Relaxed structures: I-42d MgGeAs2(100) on P63/mmc SrIn2P2(0001)

2 cells of MgGeAs2(100) on 9 of SrIn2P2(0001), with [011] along [11-20]; the film is strained by +3.6% and −3.6% in the plane and +0.3% along its normal. The learned potential PET-MAD placed the film on the substrate, for up to three pairs of terminations. DFT then relaxed up to 6 Å on each side of the interface, with the rest of the substrate held and the rest of the film rigid, and the same atoms of each slab alone.

The interface (64 As, 32 Ge, 54 In, 32 Mg, 54 P and 27 Sr atoms), relaxed in r2SCAN+rVV10:
263
Lattice="12.3227 0 0 -6.1614 10.6718 0 0 0 64" pbc="T T F"
In 2.053 1.188 7.285
In 6.161 1.188 7.285
In 10.269 1.188 7.285
In 0 4.745 7.285
In 4.107 4.745 7.285
In 8.215 4.745 7.285
In -2.054 8.302 7.285
In 2.053 8.302 7.285
In 6.161 8.302 7.285
P 0 2.374 8.498
P 4.108 2.374 8.498
P 8.215 2.374 8.498
P -2.054 5.932 8.498
P 2.054 5.932 8.498
P 6.161 5.932 8.498
P -4.108 9.489 8.498
P 0 9.489 8.498
P 4.108 9.489 8.498
Sr 0 0.002 10.425
Sr 4.108 0.002 10.425
Sr 8.215 0.002 10.425
Sr -2.054 3.559 10.425
Sr 2.054 3.559 10.425
Sr 6.162 3.559 10.425
Sr -4.107 7.116 10.425
Sr 0 7.116 10.425
Sr 4.108 7.116 10.425
P 2.054 1.186 12.408
P 6.161 1.186 12.408
P 10.269 1.186 12.408
P 0 4.743 12.408
P 4.108 4.743 12.408
P 8.215 4.743 12.408
P -2.054 8.3 12.408
P 2.054 8.3 12.408
P 6.161 8.3 12.408
In 0 2.372 13.542
In 4.108 2.372 13.542
In 8.215 2.372 13.542
In -2.054 5.929 13.542
In 2.054 5.929 13.542
In 6.161 5.929 13.542
In -4.108 9.486 13.542
In 0 9.486 13.542
In 4.108 9.486 13.542
In 0 2.372 16.321
In 4.108 2.372 16.321
In 8.215 2.372 16.321
In -2.054 5.929 16.321
In 2.054 5.929 16.321
In 6.161 5.929 16.321
In -4.108 9.486 16.321
In 0 9.486 16.321
In 4.108 9.486 16.321
P 2.054 1.186 17.456
P 6.161 1.186 17.456
P 10.269 1.186 17.456
P 0 4.743 17.456
P 4.108 4.743 17.456
P 8.215 4.743 17.456
P -2.054 8.3 17.456
P 2.054 8.3 17.456
P 6.161 8.3 17.456
Sr 0 0 19.402
Sr 4.108 0 19.402
Sr 8.215 0 19.402
Sr -2.054 3.557 19.402
Sr 2.054 3.557 19.402
Sr 6.161 3.557 19.402
Sr -4.108 7.114 19.402
Sr 0 7.114 19.402
Sr 4.108 7.114 19.402
P 0 2.372 21.348
P 4.108 2.372 21.348
P 8.215 2.372 21.348
P -2.054 5.929 21.348
P 2.054 5.929 21.348
P 6.161 5.929 21.348
P -4.108 9.486 21.348
P 0 9.486 21.348
P 4.108 9.486 21.348
In 2.054 1.186 22.482
In 6.161 1.186 22.482
In 10.269 1.186 22.482
In 0 4.743 22.482
In 4.108 4.743 22.482
In 8.215 4.743 22.482
In -2.054 8.3 22.482
In 2.054 8.3 22.482
In 6.161 8.3 22.482
In 2.054 1.186 25.261
In 6.161 1.186 25.261
In 10.269 1.186 25.261
In 0 4.743 25.261
In 4.108 4.743 25.261
In 8.215 4.743 25.261
In -2.054 8.3 25.261
In 2.054 8.3 25.261
In 6.161 8.3 25.261
P 0 2.372 26.395
P 4.108 2.372 26.395
P 8.215 2.372 26.395
P -2.054 5.929 26.395
P 2.054 5.929 26.395
P 6.161 5.929 26.395
P -4.108 9.486 26.395
P 0 9.486 26.395
P 4.108 9.486 26.395
Sr 2.012 10.67 28.243
Sr -2.04 3.575 28.291
Sr 6.142 3.559 28.302
Sr -4.119 7.132 28.308
Sr 4.114 7.105 28.325
Sr -6.115 10.63 28.281
Sr 4.144 0.03 28.363
Sr 2.027 3.562 28.405
Sr -0.03 7.129 28.387
P 10.281 1.113 29.891
P 8.207 4.741 30.109
P 6.237 1.233 30.247
P -2.061 8.363 30.25
P 2.063 8.355 30.185
P 2.084 1.219 30.488
P 4.051 4.69 30.491
P 6.069 8.269 30.469
P -0.02 4.807 30.722
In 8.324 2.4 31.262
In -4.125 9.449 31.333
In -0.164 2.174 31.406
In 6.203 5.802 31.413
In -2.279 6.051 31.446
In 3.987 9.628 31.386
In 2.18 6.206 31.521
In 4.277 2.302 31.612
In 0.178 9.533 31.649
Ge 10.139 2.037 33.166
Mg 0.546 4.411 33.441
Ge -3.768 6.651 33.639
Mg -1.778 9.976 33.645
As 6.547 5.191 33.916
As 3.518 10.418 33.898
As 5.267 1.692 34.034
As -4.522 9.041 33.976
As 2.34 6.184 34.155
As 1.415 2.076 34.447
As -1.869 3.992 34.514
As -1.388 7.585 34.534
Mg 7.501 0.431 35.383
Mg 5.554 9.938 35.47
Mg 4.601 5.928 35.558
Ge 3.534 2.047 35.675
Ge 0.678 7.082 35.718
Mg 8.253 4.494 35.799
Ge -0.156 3.148 35.99
Ge -3.045 8.66 35.991
As 1.092 9.047 37.109
As 3.368 0.083 37.159
As 4.175 3.86 37.192
As 0.256 5.21 37.199
As -3.769 6.693 37.233
As -0.701 1.228 37.268
As 7.858 2.4 37.305
As 4.889 7.952 37.282
Mg 1.352 0.526 38.702
Ge 9.829 1.861 38.703
Ge 5.987 3.199 38.706
Mg 2.14 4.537 38.703
Mg -1.728 5.861 38.702
Ge 6.748 7.197 38.703
Ge 2.907 8.535 38.706
Mg -0.94 9.873 38.703
As 6.368 5.199 40.045
As 3.287 10.535 40.045
As 5.511 1.343 40.194
As -2.017 3.717 40.193
As 2.431 6.679 40.194
As -5.098 9.053 40.193
As 1.746 2.531 40.34
As -1.335 7.867 40.34
Mg 7.514 0.526 41.682
Ge 3.668 1.861 41.683
Ge -0.174 3.199 41.686
Mg 8.302 4.537 41.682
Mg 4.433 5.861 41.682
Ge 0.587 7.197 41.683
Ge -3.255 8.535 41.686
Mg 5.221 9.873 41.682
As 0.206 5.199 43.025
As -2.874 10.535 43.025
As -0.65 1.343 43.174
As 4.144 3.717 43.172
As -3.731 6.679 43.174
As 1.063 9.053 43.172
As 7.907 2.531 43.32
As 4.826 7.867 43.32
Mg 1.352 0.526 44.662
Ge 9.829 1.861 44.663
Ge 5.987 3.199 44.666
Mg 2.14 4.537 44.662
Mg -1.728 5.861 44.662
Ge 6.748 7.197 44.663
Ge 2.907 8.535 44.666
Mg -0.94 9.873 44.662
As 6.368 5.199 46.005
As 3.287 10.535 46.005
As 5.511 1.343 46.153
As -2.017 3.717 46.152
As 2.431 6.679 46.153
As -5.098 9.053 46.152
As 1.746 2.531 46.3
As -1.335 7.867 46.3
Mg 7.514 0.526 47.642
Ge 3.668 1.861 47.643
Ge -0.174 3.199 47.646
Mg 8.302 4.537 47.642
Mg 4.433 5.861 47.642
Ge 0.587 7.197 47.643
Ge -3.255 8.535 47.646
Mg 5.221 9.873 47.642
As 0.206 5.199 48.985
As -2.874 10.535 48.985
As -0.65 1.343 49.133
As 4.144 3.717 49.132
As -3.731 6.679 49.133
As 1.063 9.053 49.132
As 7.907 2.531 49.279
As 4.826 7.867 49.279
Mg 1.352 0.526 50.621
Ge 9.829 1.861 50.623
Ge 5.987 3.199 50.626
Mg 2.14 4.537 50.622
Mg -1.728 5.861 50.621
Ge 6.748 7.197 50.623
Ge 2.907 8.535 50.626
Mg -0.94 9.873 50.622
As 5.617 1.292 52.021
As 6.33 5.211 51.979
As 2.536 6.628 52.021
As 3.249 10.547 51.979
As -2.059 3.754 52.168
As -5.139 9.09 52.168
As 1.756 2.509 52.308
As -1.324 7.844 52.308
Ge 3.807 1.822 53.474
Ge 0.726 7.158 53.474
Mg 7.531 0.623 53.716
Ge -0.214 3.19 53.697
Mg 8.213 4.698 53.703
Mg 4.45 5.959 53.716
Ge -3.294 8.526 53.697
Mg 5.132 10.034 53.703
Mg 1.381 0.985 54.964
As 4.682 3.524 55.023
As 0.586 5.218 55.014
Mg -1.7 6.32 54.964
As 1.602 8.86 55.023
As -2.495 10.553 55.014
As 7.06 2.765 55.244
As 3.98 8.101 55.244
As 11.296 1.525 55.255
As 8.215 6.861 55.255
Ge 5.406 1.872 56.724
Ge 2.326 7.208 56.724

The strained slab of I-42d MgGeAs2(100) alone (64 As, 32 Ge and 32 Mg atoms), relaxed in r2SCAN+rVV10:
128
Lattice="12.3227 0 0 -6.1614 10.6718 0 0 0 38.4" pbc="T T F"
Ge -0.943 1.67 7.199
Ge -4.001 6.978 7.209
Mg 1.914 4.586 8.33
Mg -1.171 9.924 8.335
As 9.653 0.715 8.58
As 5.521 1.659 8.607
As 6.573 6.048 8.581
As 2.442 6.994 8.605
As 10.2 3.127 8.84
As 7.124 8.458 8.828
As 1.554 2.154 8.904
As -1.527 7.49 8.909
Mg 7.414 0.642 10.196
Ge 3.713 1.761 10.207
Mg 8.173 4.578 10.166
Mg 4.335 5.978 10.197
Ge 0.635 7.095 10.207
Mg 5.096 9.914 10.162
Ge -0.192 3.082 10.389
Ge -3.277 8.419 10.389
As 0.175 5.148 11.628
As -2.906 10.485 11.627
As 4.128 3.711 11.679
As 1.047 9.047 11.678
As -0.664 1.242 11.836
As -3.744 6.578 11.837
As 7.895 2.557 11.889
As 4.815 7.894 11.887
Mg 1.332 0.501 13.245
Ge 9.809 1.837 13.246
Ge 5.967 3.175 13.249
Mg 2.12 4.513 13.245
Mg -1.749 5.837 13.245
Ge 6.728 7.173 13.246
Ge 2.886 8.511 13.249
Mg -0.961 9.849 13.245
As 6.347 5.175 14.588
As 3.267 10.511 14.588
As 5.491 1.319 14.736
As -2.038 3.693 14.735
As 2.41 6.655 14.736
As -5.119 9.029 14.735
As 1.725 2.506 14.882
As -1.356 7.842 14.882
Mg 7.493 0.501 16.224
Ge 3.647 1.837 16.225
Ge -0.194 3.175 16.229
Mg 8.281 4.513 16.225
Mg 4.412 5.837 16.224
Ge 0.566 7.173 16.225
Ge -3.275 8.511 16.229
Mg 5.201 9.849 16.225
As 0.186 5.175 17.568
As -2.895 10.511 17.568
As -0.671 1.319 17.716
As 4.123 3.693 17.715
As -3.751 6.655 17.716
As 1.043 9.029 17.715
As 7.886 2.506 17.862
As 4.806 7.842 17.862
Mg 1.332 0.501 19.204
Ge 9.809 1.837 19.205
Ge 5.967 3.175 19.208
Mg 2.12 4.513 19.205
Mg -1.749 5.837 19.204
Ge 6.728 7.173 19.205
Ge 2.886 8.511 19.208
Mg -0.961 9.849 19.205
As 6.347 5.175 20.547
As 3.267 10.511 20.547
As 5.491 1.319 20.696
As -2.038 3.693 20.695
As 2.41 6.655 20.696
As -5.119 9.029 20.695
As 1.725 2.506 20.842
As -1.356 7.842 20.842
Mg 7.493 0.501 22.184
Ge 3.647 1.837 22.185
Ge -0.194 3.175 22.188
Mg 8.281 4.513 22.185
Mg 4.412 5.837 22.184
Ge 0.566 7.173 22.185
Ge -3.275 8.511 22.188
Mg 5.201 9.849 22.185
As 0.186 5.175 23.527
As -2.895 10.511 23.527
As -0.671 1.319 23.676
As 4.123 3.693 23.675
As -3.751 6.655 23.676
As 1.043 9.029 23.675
As 7.886 2.506 23.822
As 4.806 7.842 23.822
Mg 1.332 0.501 25.164
Ge 9.809 1.837 25.165
Ge 5.967 3.175 25.168
Mg 2.12 4.513 25.164
Mg -1.749 5.837 25.164
Ge 6.728 7.173 25.165
Ge 2.886 8.511 25.168
Mg -0.961 9.849 25.164
As 6.31 5.187 26.521
As 3.229 10.523 26.521
As 5.596 1.268 26.563
As 2.516 6.604 26.563
As -2.079 3.73 26.71
As -5.16 9.066 26.71
As 1.736 2.484 26.85
As -1.345 7.82 26.85
Ge 3.786 1.798 28.017
Ge 0.706 7.134 28.017
Ge -0.234 3.166 28.239
Mg 8.193 4.674 28.246
Ge -3.315 8.502 28.239
Mg 5.112 10.01 28.246
Mg 7.51 0.599 28.258
Mg 4.43 5.935 28.258
Mg 1.361 0.96 29.506
Mg -1.72 6.296 29.506
As 4.662 3.499 29.565
As 0.565 5.194 29.556
As 1.581 8.835 29.565
As -2.516 10.529 29.556
As 11.275 1.501 29.797
As 7.04 2.74 29.786
As 8.195 6.837 29.797
As 3.959 8.076 29.786
Ge 5.386 1.848 31.266
Ge 2.305 7.184 31.266

The interface (64 As, 32 Ge, 54 In, 32 Mg, 54 P and 27 Sr atoms), relaxed in r2SCAN+rVV10:
263
Lattice="12.3227 0 0 -6.1614 10.6718 0 0 0 64" pbc="T T F"
In 2.053 1.188 7.212
In 6.161 1.188 7.212
In 10.269 1.188 7.212
In 0 4.745 7.212
In 4.107 4.745 7.212
In 8.215 4.745 7.212
In -2.054 8.302 7.212
In 2.053 8.302 7.212
In 6.161 8.302 7.212
P 0 2.374 8.424
P 4.108 2.374 8.424
P 8.215 2.374 8.424
P -2.054 5.932 8.424
P 2.054 5.932 8.424
P 6.161 5.932 8.424
P -4.108 9.489 8.424
P 0 9.489 8.424
P 4.108 9.489 8.424
Sr 0 0.002 10.351
Sr 4.108 0.002 10.351
Sr 8.215 0.002 10.351
Sr -2.054 3.559 10.351
Sr 2.054 3.559 10.351
Sr 6.162 3.559 10.351
Sr -4.107 7.116 10.351
Sr 0 7.116 10.351
Sr 4.108 7.116 10.351
P 2.054 1.186 12.335
P 6.161 1.186 12.335
P 10.269 1.186 12.335
P 0 4.743 12.335
P 4.108 4.743 12.335
P 8.215 4.743 12.335
P -2.054 8.3 12.335
P 2.054 8.3 12.335
P 6.161 8.3 12.335
In 0 2.372 13.469
In 4.108 2.372 13.469
In 8.215 2.372 13.469
In -2.054 5.929 13.469
In 2.054 5.929 13.469
In 6.161 5.929 13.469
In -4.108 9.486 13.469
In 0 9.486 13.469
In 4.108 9.486 13.469
In 0 2.372 16.248
In 4.108 2.372 16.248
In 8.215 2.372 16.248
In -2.054 5.929 16.248
In 2.054 5.929 16.248
In 6.161 5.929 16.248
In -4.108 9.486 16.248
In 0 9.486 16.248
In 4.108 9.486 16.248
P 2.054 1.186 17.382
P 6.161 1.186 17.382
P 10.269 1.186 17.382
P 0 4.743 17.382
P 4.108 4.743 17.382
P 8.215 4.743 17.382
P -2.054 8.3 17.382
P 2.054 8.3 17.382
P 6.161 8.3 17.382
Sr 0 0 19.328
Sr 4.108 0 19.328
Sr 8.215 0 19.328
Sr -2.054 3.557 19.328
Sr 2.054 3.557 19.328
Sr 6.161 3.557 19.328
Sr -4.108 7.114 19.328
Sr 0 7.114 19.328
Sr 4.108 7.114 19.328
P 0 2.372 21.274
P 4.108 2.372 21.274
P 8.215 2.372 21.274
P -2.054 5.929 21.274
P 2.054 5.929 21.274
P 6.161 5.929 21.274
P -4.108 9.486 21.274
P 0 9.486 21.274
P 4.108 9.486 21.274
In 2.054 1.186 22.409
In 6.161 1.186 22.409
In 10.269 1.186 22.409
In 0 4.743 22.409
In 4.108 4.743 22.409
In 8.215 4.743 22.409
In -2.054 8.3 22.409
In 2.054 8.3 22.409
In 6.161 8.3 22.409
In 2.054 1.186 25.188
In 6.161 1.186 25.188
In 10.269 1.186 25.188
In 0 4.743 25.188
In 4.108 4.743 25.188
In 8.215 4.743 25.188
In -2.054 8.3 25.188
In 2.054 8.3 25.188
In 6.161 8.3 25.188
P 0 2.372 26.322
P 4.108 2.372 26.322
P 8.215 2.372 26.322
P -2.054 5.929 26.322
P 2.054 5.929 26.322
P 6.161 5.929 26.322
P -4.108 9.486 26.322
P 0 9.486 26.322
P 4.108 9.486 26.322
Sr 4.142 0.023 28.247
Sr 2.073 3.598 28.222
Sr 0.006 7.127 28.208
Sr -0.007 0.019 28.308
Sr 6.116 3.535 28.31
Sr 10.199 3.494 28.27
Sr 8.208 7.108 28.275
Sr 8.222 0.001 28.358
Sr 4.167 7.111 28.353
P -0.064 4.726 29.983
P 2.133 1.3 30.079
P 8.107 4.703 30.102
P -1.98 8.356 30.162
P 10.266 1.139 30.334
P 2.084 8.259 30.274
P 6.247 8.327 30.253
P 6.183 1.194 30.357
P 4.138 4.736 30.401
In -2.124 5.929 31.003
In 1.957 5.882 31.236
In 0.107 2.465 31.323
In -4.059 9.64 31.26
In 0.091 9.465 31.376
In 8.29 2.409 31.539
In 4.087 2.309 31.551
In 6.22 5.992 31.65
In 4.232 9.416 31.609
As 0.062 0.542 33.142
As 3.693 0.009 33.226
As 1.054 4.559 33.319
As -2.855 5.471 33.38
Ge -0.317 9.65 34.083
Mg 7.528 3.096 34.233
Mg 7.474 6.885 34.237
Ge 3.267 3.939 34.264
Mg 3.995 8.245 34.272
Mg 10.531 1.623 34.502
Ge -0.821 5.633 34.583
Ge 1.883 0.51 34.716
As 6.567 0.881 35.571
As 3.488 6.035 35.644
As -0.457 7.776 35.706
As -4.633 9.037 35.807
As 2.583 2.375 36.032
As -1.417 3.712 35.996
As 7.118 4.974 36.017
As 3.955 10.218 36.025
Ge 8.201 0.246 37.317
Mg 4.635 1.541 37.316
Ge 5.173 5.59 37.337
Mg 1.514 6.923 37.254
Mg -2.544 8.242 37.282
Ge 9.005 4.256 37.374
Ge 5.905 9.568 37.354
Mg 0.549 2.909 37.45
As 8.634 2.251 38.683
As 5.553 7.587 38.683
As 0.248 0.769 38.83
As 4.696 3.731 38.831
As -2.832 6.105 38.83
As 1.615 9.067 38.831
As 0.931 4.918 38.977
As -2.15 10.254 38.977
Ge 2.092 0.251 40.324
Mg 10.568 1.589 40.32
Mg 6.699 2.913 40.319
Ge 2.853 4.249 40.32
Ge -0.989 5.587 40.324
Mg 7.487 6.925 40.32
Mg 3.618 8.249 40.319
Ge -0.228 9.585 40.32
As 2.472 2.251 41.663
As -0.609 7.587 41.663
As 6.41 0.769 41.81
As -1.465 3.731 41.811
As 3.329 6.105 41.81
As -4.546 9.067 41.811
As 7.092 4.918 41.957
As 4.011 10.254 41.957
Ge 8.253 0.251 43.303
Mg 4.406 1.589 43.3
Mg 0.537 2.913 43.299
Ge 9.014 4.249 43.3
Ge 5.173 5.587 43.303
Mg 1.325 6.925 43.3
Mg -2.543 8.249 43.299
Ge 5.933 9.585 43.3
As 8.634 2.251 44.642
As 5.553 7.587 44.642
As 0.248 0.769 44.79
As 4.696 3.731 44.791
As -2.832 6.105 44.79
As 1.615 9.067 44.791
As 0.931 4.918 44.937
As -2.15 10.254 44.937
Ge 2.092 0.251 46.283
Mg 10.568 1.589 46.28
Mg 6.699 2.913 46.279
Ge 2.853 4.249 46.28
Ge -0.989 5.587 46.283
Mg 7.487 6.925 46.28
Mg 3.618 8.249 46.279
Ge -0.228 9.585 46.28
As 2.472 2.251 47.622
As -0.609 7.587 47.622
As 6.41 0.769 47.77
As -1.465 3.731 47.771
As 3.329 6.105 47.77
As -4.546 9.067 47.771
As 7.092 4.918 47.917
As 4.011 10.254 47.917
Ge 8.253 0.251 49.263
Mg 4.406 1.589 49.26
Mg 0.537 2.913 49.259
Ge 9.014 4.249 49.26
Ge 5.173 5.587 49.263
Mg 1.325 6.925 49.26
Mg -2.543 8.249 49.259
Ge 5.933 9.585 49.26
As 8.634 2.251 50.602
As 5.553 7.587 50.602
As 0.248 0.769 50.749
As -2.832 6.105 50.749
As 4.696 3.731 50.751
As 1.615 9.067 50.751
As 0.931 4.918 50.897
As -2.15 10.254 50.897
Mg 10.591 1.805 52.113
Mg 7.51 7.141 52.113
Ge 2.119 0.215 52.272
Mg 6.73 2.926 52.293
Ge 2.838 4.259 52.253
Ge -0.961 5.551 52.272
Mg 3.649 8.261 52.293
Ge -0.243 9.595 52.253
As 2.435 2.238 53.625
As -0.646 7.574 53.625
As 7.127 5.178 53.668
As 4.046 10.514 53.668
As 6.432 0.677 53.835
As 3.351 6.013 53.835
As -1.564 3.801 53.863
As -4.644 9.137 53.863
Mg 0.074 1.973 54.741
Mg -3.007 7.309 54.741
Mg 4.654 2.109 55.006
Mg 1.574 7.445 55.006
Ge 8.438 0.401 55.255
Ge 8.936 4.71 55.282
Ge 5.358 5.737 55.255
Ge 5.855 10.046 55.282
As 8.026 2.827 56.621
As 4.945 8.163 56.621
As 5.705 3.673 56.79
As 2.624 9.009 56.79

The strained slab of I-42d MgGeAs2(100) alone (64 As, 32 Ge and 32 Mg atoms), relaxed in r2SCAN+rVV10:
128
Lattice="12.3227 0 0 -6.1614 10.6718 0 0 0 38.4" pbc="T T F"
As 0.711 1.682 7.226
As -2.37 7.018 7.226
As 1.108 4.125 7.395
As -1.972 9.46 7.395
Ge 3.253 3.979 8.69
Ge 0.173 9.314 8.69
Ge 2.316 0.354 8.757
Ge -0.765 5.69 8.758
Mg 11.128 1.572 8.974
Mg 8.047 6.909 8.974
Mg 5.687 2.977 9.221
Mg 2.607 8.312 9.221
As 6.437 0.659 10.151
As -1.495 3.81 10.192
As 3.356 5.995 10.152
As -4.575 9.146 10.192
As 2.755 2.195 10.312
As -0.325 7.531 10.312
As 7.088 4.897 10.357
As 4.007 10.232 10.357
Ge 8.264 0.302 11.722
Mg 0.613 2.938 11.697
Ge 9.026 4.231 11.742
Ge 5.184 5.638 11.722
Mg -2.467 8.274 11.697
Ge 5.945 9.566 11.742
Mg 4.632 1.506 11.877
Mg 1.552 6.842 11.877
As 8.643 2.26 13.096
As 5.563 7.596 13.096
As 0.258 0.778 13.243
As 4.706 3.74 13.244
As -2.823 6.114 13.243
As 1.625 9.076 13.244
As 0.94 4.927 13.39
As -2.14 10.263 13.39
Ge 2.102 0.26 14.736
Mg 10.577 1.597 14.733
Mg 6.708 2.922 14.732
Ge 2.862 4.258 14.733
Ge -0.979 5.596 14.736
Mg 7.497 6.933 14.733
Mg 3.628 8.258 14.732
Ge -0.218 9.594 14.733
As 2.482 2.26 16.075
As -0.599 7.596 16.075
As 6.419 0.778 16.223
As -1.455 3.74 16.224
As 3.339 6.114 16.223
As -4.536 9.076 16.224
As 7.102 4.927 16.37
As 4.021 10.263 16.37
Ge 8.263 0.26 17.716
Mg 4.416 1.597 17.713
Mg 0.547 2.922 17.712
Ge 9.024 4.258 17.713
Ge 5.182 5.596 17.716
Mg 1.335 6.933 17.713
Mg -2.534 8.258 17.712
Ge 5.943 9.594 17.713
As 8.643 2.26 19.055
As 5.563 7.596 19.055
As 0.258 0.778 19.203
As 4.706 3.74 19.204
As -2.823 6.114 19.203
As 1.625 9.076 19.204
As 0.94 4.927 19.35
As -2.14 10.263 19.35
Ge 2.102 0.26 20.696
Mg 10.577 1.597 20.692
Mg 6.708 2.922 20.692
Ge 2.862 4.258 20.693
Ge -0.979 5.596 20.696
Mg 7.496 6.933 20.692
Mg 3.628 8.258 20.692
Ge -0.218 9.594 20.693
As 2.482 2.26 22.035
As -0.599 7.596 22.035
As 6.419 0.778 22.182
As -1.455 3.74 22.183
As 3.339 6.114 22.182
As -4.536 9.076 22.183
As 7.102 4.927 22.329
As 4.021 10.263 22.329
Ge 8.263 0.26 23.676
Mg 4.416 1.597 23.672
Mg 0.547 2.922 23.672
Ge 9.024 4.258 23.673
Ge 5.182 5.596 23.676
Mg 1.335 6.933 23.672
Mg -2.534 8.258 23.672
Ge 5.943 9.594 23.673
As 8.643 2.26 25.015
As 5.563 7.596 25.015
As 0.258 0.778 25.162
As 4.706 3.74 25.163
As -2.823 6.114 25.162
As 1.625 9.076 25.163
As 0.94 4.927 25.309
As -2.14 10.263 25.309
Mg 10.6 1.814 26.525
Mg 7.52 7.15 26.525
Ge 2.129 0.224 26.684
Mg 6.739 2.934 26.706
Ge 2.847 4.268 26.665
Ge -0.952 5.56 26.684
Mg 3.659 8.27 26.706
Ge -0.233 9.604 26.665
As 2.444 2.247 28.038
As -0.636 7.582 28.038
As 7.137 5.187 28.081
As 4.056 10.523 28.081
As 6.442 0.686 28.248
As 3.361 6.022 28.248
As -1.554 3.81 28.275
As -4.635 9.146 28.275
Mg 0.083 1.982 29.154
Mg -2.997 7.318 29.154
Mg 4.664 2.118 29.419
Mg 1.583 7.454 29.419
Ge 8.448 0.41 29.668
Ge 8.946 4.719 29.695
Ge 5.367 5.746 29.668
Ge 5.865 10.055 29.695
As 8.035 2.836 31.034
As 4.955 8.172 31.034
As 5.714 3.682 31.203
As 2.634 9.018 31.203
